Relaxed point defects in ZnMg3Te4 (I-42m)

Each is one defect in a periodic cell, named by the atoms that it adds and removes. Nearby atoms may have rearranged, and its site needn't be the most stable one. Unless it was free, the lattice is the bulk crystal's, which may come from another functional.

One interstitial H atom (HMg18Te24Zn6, charge +1), loosely relaxed in r2SCAN:
49
Lattice="3.1917 -9.5751 -6.3714 3.1917 9.5751 -6.3714 9.5751 -3.1917 6.3714" pbc="T T T"
Mg 6.398 -3.228 -9.562
Mg 9.678 -0.104 -9.432
Mg 6.279 3.324 -9.425
Te 4.716 -4.733 -7.929
Te 8.009 -1.674 -7.907
Te 4.72 1.635 -7.91
Mg 6.527 -6.243 -6.466
Zn 3.202 -3.173 -6.381
Zn 9.589 -3.184 -6.376
Mg 6.382 0 -6.353
Mg 12.745 0.004 -6.343
Zn 9.57 3.189 -6.347
Mg 6.37 6.358 -6.33
H 4.043 -8.663 -5.62
Te 14.369 -4.773 -4.795
Te 8.077 -4.686 -4.789
Te 4.721 -1.653 -4.823
Te 11.1 -1.639 -4.828
Te 8.036 1.651 -4.825
Te 4.722 4.702 -4.823
Te 5.005 -7.746 -4.554
Mg 9.593 -6.383 -3.181
Mg 6.383 -3.162 -3.182
Mg 12.726 -3.163 -3.183
Mg 3.191 0.029 -3.221
Mg 9.568 0.009 -3.179
Mg 6.391 3.181 -3.188
Mg 12.744 3.16 -3.23
Mg 9.534 6.36 -3.225
Te 11.185 -11.208 -1.589
Te 1.558 -1.578 -1.588
Te 4.846 1.526 -1.555
Te 7.939 -7.898 -1.524
Te 4.868 -4.81 -1.514
Te 11.236 -4.846 -1.549
Te 7.922 -1.529 -1.543
Te 11.232 1.541 -1.548
Te 7.917 4.843 -1.545
Zn 12.373 5.991 -0.377
Mg 9.566 -3.2 -0.019
Zn 6.391 -0.001 -0.009
Zn 12.758 -0.005 -0.011
Mg 9.53 3.145 -0.012
Te 11.234 -7.918 1.52
Te 7.921 -4.84 1.541
Te 4.832 -1.535 1.528
Te 11.22 -1.547 1.52
Te 7.903 1.518 1.559
Mg 9.601 -0.007 3.149

One interstitial H atom (HMg36Te48Zn12, charge -1), relaxed in r2SCAN:
97
Lattice="-9.5751 -9.5751 -6.3714 9.5751 -9.5751 -6.3714 6.3834 -6.3834 12.7428" pbc="T T T"
Te 1.603 -17.574 -11.196
Mg -0.006 -15.933 -9.611
Te 1.634 -14.422 -7.955
Te -1.607 -17.478 -7.91
Te -4.696 -14.422 -7.932
Zn -3.151 -15.956 -6.376
Zn 3.097 -16.022 -6.406
Mg 0.025 -12.768 -6.377
Zn -3.191 -9.584 -6.363
Zn 3.304 -9.648 -6.416
Mg 6.7 -13.062 -5.934
Te 4.704 -20.793 -4.862
Te 1.617 -17.581 -4.847
Te -1.628 -14.416 -4.82
Te 4.518 -14.447 -4.846
Te -4.725 -11.125 -4.821
Te 1.663 -11.092 -4.845
Te 8.094 -10.893 -4.842
Te -1.656 -8.037 -4.822
Te 4.761 -8.022 -4.849
H 7.712 -14.087 -4.512
Mg 6.701 -15.504 -3.499
Mg 9.156 -13.073 -3.491
Mg 3.278 -19.086 -3.159
Mg 0.026 -15.984 -3.206
Mg -3.183 -12.776 -3.183
Mg 3.152 -12.742 -3.167
Mg -6.449 -9.664 -3.154
Mg 0.004 -9.588 -3.203
Mg 6.398 -9.52 -3.165
Mg -3.207 -6.396 -3.166
Mg 3.23 -6.386 -3.209
Te 5.007 -17.456 -1.706
Te 11.102 -11.41 -1.698
Te 4.885 -23.951 -1.585
Te 1.591 -20.668 -1.562
Te 4.891 -11.249 -1.552
Te -4.886 -7.955 -1.563
Te 1.612 -7.978 -1.598
Te -1.492 -4.901 -1.564
Te -1.515 -17.606 -1.529
Te -4.832 -14.307 -1.537
Te 1.535 -14.318 -1.535
Te -1.535 -11.227 -1.548
Te 7.963 -14.331 -1.314
Zn 6.381 -19.028 -0.088
Mg 3.282 -15.987 -0.08
Zn 12.706 -12.74 -0.054
Mg 9.62 -9.685 -0.088
Zn 0.071 -6.453 -0.059
Mg 3.237 -22.327 -0.006
Zn 0.042 -19.155 -0.007
Mg -3.176 -15.953 0.014
Zn 0.005 -12.771 -0.001
Mg -3.205 -9.567 -0.003
Mg 3.239 -9.594 -0.003
Mg 3.209 -3.208 -0.004
Mg 9.648 -15.992 0.098
Zn 6.379 -12.759 0.083
Te 4.875 -20.635 1.494
Te 1.588 -17.596 1.513
Te 1.558 -11.227 1.541
Te -1.496 -7.939 1.494
Te 4.878 -7.923 1.548
Te 1.574 -4.897 1.496
Te 7.961 -17.645 1.594
Te -1.522 -14.297 1.559
Te 4.827 -14.318 1.581
Te 11.301 -14.321 1.604
Te 7.947 -11.218 1.577
Mg -3.182 -12.71 3.149
Mg 3.22 -19.147 3.165
Mg 0.036 -15.965 3.167
Mg 6.419 -15.958 3.19
Mg 3.189 -12.77 3.204
Mg 9.615 -12.774 3.192
Mg 0.016 -9.553 3.173
Mg 6.414 -9.569 3.203
Mg 3.213 -6.38 3.187
Mg 9.661 -19.117 3.272
Mg 12.774 -16.02 3.276
Te -1.624 -17.495 4.814
Te 4.741 -17.494 4.825
Te 1.652 -14.42 4.838
Te 8.096 -14.444 4.836
Te -1.634 -11.083 4.811
Te 4.766 -11.132 4.832
Te 1.684 -8.04 4.831
Te 11.286 -17.637 4.973
Zn -3.111 -15.86 6.323
Mg 6.425 -12.796 6.379
Mg 0.025 -12.718 6.371
Zn 3.233 -9.579 6.375
Te 1.683 -11.093 7.93
Te 8.064 -11.106 7.914
Te 4.753 -8.033 7.93
Mg 6.391 -9.585 9.568

One interstitial H atom (HMg36Te48Zn12, atomic moments summing to 0.6 μB), relaxed in r2SCAN:
97
Lattice="-9.5751 -9.5751 -6.3714 9.5751 -9.5751 -6.3714 6.3834 -6.3834 12.7428" pbc="T T T"
H 0.758 -18.39 -12.009
Te 1.917 -17.222 -10.83
Mg -0.013 -15.832 -9.427
Te -4.73 -14.413 -7.918
Te 1.675 -14.339 -7.812
Mg -0.001 -19.146 -6.368
Mg 6.336 -12.812 -6.384
Zn -3.204 -9.566 -6.367
Zn 3.19 -9.572 -6.366
Zn 3.195 -15.959 -6.327
Mg -0.013 -12.708 -6.311
Te 4.728 -20.81 -4.822
Te 1.647 -17.506 -4.811
Te -1.664 -14.413 -4.816
Te 4.717 -14.427 -4.783
Te 7.965 -11.183 -4.831
Te -4.744 -11.105 -4.829
Te 1.66 -11.074 -4.783
Te -1.665 -8.03 -4.826
Te 4.729 -8.036 -4.82
Mg 3.198 -19.154 -3.183
Mg -0.002 -15.951 -3.186
Mg 6.39 -15.96 -3.17
Mg -3.203 -12.756 -3.189
Mg 9.57 -12.766 -3.196
Mg 3.193 -12.75 -3.162
Mg 6.385 -9.576 -3.193
Mg -0.012 -9.547 -3.165
Mg -3.192 -6.38 -3.181
Mg 3.192 -6.38 -3.184
Mg -6.267 -9.581 -3.064
Te -1.531 -17.612 -1.551
Te 11.221 -11.221 -1.552
Te -1.539 -4.844 -1.552
Te 1.549 -20.697 -1.549
Te 4.852 -17.621 -1.547
Te -4.849 -14.295 -1.549
Te 1.54 -14.306 -1.545
Te 7.921 -14.295 -1.544
Te -1.539 -11.229 -1.544
Te 4.853 -11.214 -1.531
Te -4.769 -7.896 -1.452
Te 1.539 -7.905 -1.533
Te 7.92 -7.919 -1.542
Zn 0.014 -19.156 -0.014
Zn 6.393 -19.158 -0.004
Mg 3.198 -15.965 -0.009
Mg 9.559 -15.968 -0.015
Mg -3.173 -15.939 -0.019
Zn 0.004 -12.764 -0.001
Zn 6.381 -12.765 0.008
Zn 12.757 -12.761 -0.002
Mg 3.194 -9.564 0.007
Zn -0.004 -6.37 0.003
Zn 6.376 -6.378 0.004
Mg 3.178 -3.191 -0.006
Mg -3.145 -9.584 0.056
Te 4.852 -20.696 1.545
Te 1.538 -17.613 1.539
Te 7.922 -17.627 1.545
Te -1.532 -14.296 1.54
Te 4.848 -14.313 1.544
Te 11.198 -14.298 1.513
Te 1.543 -11.226 1.544
Te 7.925 -11.228 1.548
Te 1.539 -4.838 1.546
Te -1.508 -7.907 1.576
Te 4.848 -7.914 1.555
Mg 12.716 -15.973 3.129
Mg 3.195 -19.149 3.179
Mg 9.575 -19.149 3.197
Mg -0.012 -15.964 3.174
Mg 6.382 -15.973 3.183
Mg -3.201 -12.785 3.181
Mg 3.192 -12.774 3.176
Mg 9.576 -12.767 3.187
Mg 0.014 -9.58 3.194
Mg 6.391 -9.574 3.183
Mg 3.191 -6.371 3.183
Te 4.719 -17.49 4.832
Te 11.108 -17.493 4.826
Te 1.645 -14.424 4.816
Te 8.04 -14.434 4.813
Te 14.338 -14.425 4.75
Te -1.657 -11.124 4.815
Te 4.734 -11.114 4.809
Te 1.662 -8.027 4.818
Mg 6.376 -12.785 6.347
Mg 0.122 -12.645 6.343
Zn 3.241 -9.529 6.349
Mg 12.768 -12.781 6.376
Te 8.048 -11.147 7.875
Te 1.73 -11.032 7.933
Te 4.76 -8.009 7.898
Mg 6.375 -9.628 9.494
Te 7.921 -8 11.113
Zn 6.183 -6.586 12.535
